Relaxed surfaces of La2SnS5 (Pbam)

Miller indices refer to the conventional cell with roughly a = 11.2 Å, b = 7.9 Å, c = 4.0 Å. A slab's termination, or an adsorbate's site, needn't be the most stable one. Unless it was free, the lattice is the bulk crystal's, which may come from another functional.

A (010) slab (8 La, 20 S and 4 Sn atoms), relaxed in r2SCAN+rVV10:
32
Lattice="4.018 0 0 0 11.2968 0 0 0 30.5069" pbc="T T F"
S 2.009 0.99 7.888
S 0 8.994 8.259
S 0 5.618 8.734
La 2.009 3.657 9.042
Sn 0 11.242 9.251
La 2.009 7.661 9.779
S 0 2.24 10.595
S 2.009 10.569 10.852
S 2.009 4.863 11.727
S 0 7.89 12.062
La 2.009 1.86 12.753
Sn 0 5.657 13.244
S 0 11.261 13.354
La 2.009 9.352 13.804
S 0 3.387 14.394
S 2.009 6.429 14.708
S 2.009 0.781 15.799
S 0 9.035 16.113
La 2.009 3.704 16.703
S 0 5.612 17.153
Sn 0 0.009 17.263
La 2.009 7.509 17.754
S 0 2.242 18.445
S 2.009 10.512 18.78
S 2.009 4.921 19.655
S 0 7.888 19.912
La 2.009 2.013 20.728
Sn 0 5.594 21.256
La 2.009 9.305 21.464
S 0 11.266 21.773
S 0 3.345 22.248
S 2.009 6.639 22.619

A (221) slab (20 La, 50 S and 10 Sn atoms), relaxed in r2SCAN+rVV10:
80
Lattice="11.285 0 0 -5.5627 12.6273 0 0 0 27.3082" pbc="T T F"
S 3.723 7.048 7.721
La 6.67 10.291 8.03
S 3.881 10.585 7.969
S 5.704 7.501 8.168
S -1.894 11.469 8.297
S 5.154 2.102 8.372
S 0.518 0.546 8.534
S 8.49 1.514 8.529
Sn -0.257 7.547 8.602
La 1.376 11.892 8.7
La -0.808 3.332 8.833
Sn 2.954 1.236 8.949
S 2.064 3.645 8.995
La 4.788 4.937 9.331
S -2.648 8.235 9.296
S 7.776 4.555 9.424
La 3.866 8.783 10.167
S 0.848 9.263 10.184
S -0.466 5.799 10.479
S 6.481 10.258 10.836
S 2.791 6.276 11.005
S 5.678 0.036 11.11
Sn 8.354 6.313 11.091
La -1.733 10.495 11.117
S 3.23 11.856 11.09
Sn 11.243 0.009 11.179
La 7.528 2.188 11.156
S 2.473 0.799 11.341
S -0.757 2.419 11.527
S 5.943 6.871 11.724
S 4.876 3.338 11.942
La 1.923 3.788 11.985
La 0.986 7.57 12.726
S -2.037 8 12.798
S 8.091 4.545 13.049
S 3.621 8.98 13.261
La 4.664 0.853 13.645
S 0.393 10.52 13.587
S 0 5.053 13.654
Sn 5.643 5.053 13.654
La 6.621 9.253 13.663
S -2.781 11.367 13.654
Sn 2.861 11.367 13.654
S 5.329 12.213 13.721
S 7.665 1.127 14.047
S 3.194 5.562 14.259
S 2.037 2.106 14.51
La -0.986 2.536 14.582
La -1.923 6.318 15.323
S 6.409 6.769 15.366
S 5.342 3.236 15.584
S 0.757 7.688 15.781
S -2.473 9.307 15.967
Sn 0.042 10.098 16.129
Sn 2.931 3.793 16.218
La 3.757 7.919 16.152
S 5.607 10.071 16.198
S 2.492 10.878 16.218
La -3.829 12.238 16.191
S 8.494 3.83 16.303
S -0.759 12.476 16.472
S 0.466 4.307 16.829
S 10.437 0.843 17.125
La 7.419 1.323 17.141
S 3.509 5.551 17.884
S 2.648 1.871 18.012
La 6.497 5.169 17.977
S -2.064 6.461 18.313
Sn -2.954 8.871 18.359
La 0.808 6.775 18.476
La 4.346 10.842 18.608
Sn 0.257 2.56 18.706
S 2.795 8.592 18.78
S -0.518 9.56 18.775
S 6.131 8.005 18.936
S -3.669 11.265 19.011
S 5.581 2.605 19.14
S 1.841 12.149 19.339
La -0.947 12.443 19.278
S 7.562 3.058 19.587
